Relaxed point defects in VMn3N4 (Pm-3m)

Each is one defect in a periodic cell, named by the atoms that it adds and removes. Nearby atoms may have rearranged, and its site needn't be the most stable one. Unless it was free, the lattice is the bulk crystal's, which may come from another functional.

One N vacancy (Mn27N35V9, net moment 17.8 μB), relaxed in r2SCAN:
71
Lattice="8.2617 -4.2006 0 4.1309 0 -8.4013 0 8.4013 4.2006" pbc="T T T"
Mn 8.24 -2.107 -6.308
N 10.313 -2.095 -6.28
N 4.159 0.039 -6.294
Mn 6.196 -0.008 -6.331
N 8.236 0.025 -6.321
Mn 10.327 0 -6.301
Mn 4.106 2.113 -6.285
N 4.156 4.176 -6.281
N 8.258 -2.099 -4.213
Mn 10.329 -2.097 -4.219
N 2.112 0.022 -4.201
V 4.232 0.006 -4.198
N 6.199 0.03 -4.234
V 8.171 -0.001 -4.214
N 10.282 -0.01 -4.228
N 4.158 2.112 -4.229
Mn 6.201 2.128 -4.192
N 8.238 2.094 -4.239
Mn 10.324 2.072 -4.21
V 4.137 4.207 -4.181
N 6.243 4.163 -4.226
V 8.362 4.195 -4.206
N 10.327 4.201 -4.201
V 12.292 4.207 -4.195
N 4.13 6.302 -4.196
Mn 6.196 6.301 -4.201
N 2.061 2.085 -2.152
N 6.2 -2.101 -2.111
Mn 8.268 -2.103 -2.111
Mn 2.066 0.019 -2.108
N 4.137 0.009 -2.104
Mn 6.213 0.002 -2.069
N 8.262 0 -2.1
Mn 10.31 -0.002 -2.132
Mn 4.131 2.1 -2.1
Mn 8.256 2.103 -2.09
N 10.323 2.101 -2.09
N 4.125 4.191 -2.097
Mn 6.196 4.182 -2.092
N 8.26 4.192 -2.102
Mn 10.332 4.208 -2.072
N 6.197 6.245 -2.111
Mn 4.136 6.294 -2.099
N 6.201 2.116 -2.049
Mn 6.199 -2.072 0.009
N 8.286 -2.094 0.038
N 2.018 0.038 0.025
V 4.125 -0.006 -0.02
N 6.241 0.01 0.028
V 8.353 0.001 0.013
Mn 2.061 2.073 -0.009
N 4.104 2.089 0.028
Mn 6.194 2.097 0.018
N 8.265 2.099 0.013
N 2.063 4.171 0.033
V 4.029 4.195 -0.002
N 6.15 4.179 0
V 8.262 4.201 0
Mn 2.074 6.333 0.002
N 4.131 6.301 0
Mn 6.187 6.269 -0.002
Mn 4.156 2.088 2.085
N 6.21 2.095 2.079
Mn 8.283 2.107 2.107
Mn 2.066 4.209 2.13
N 4.103 4.161 2.094
Mn 6.191 4.194 2.072
N 8.264 4.209 2.102
Mn 4.126 6.307 2.099
N 2.065 6.357 2.111
N 4.132 6.3 4.196
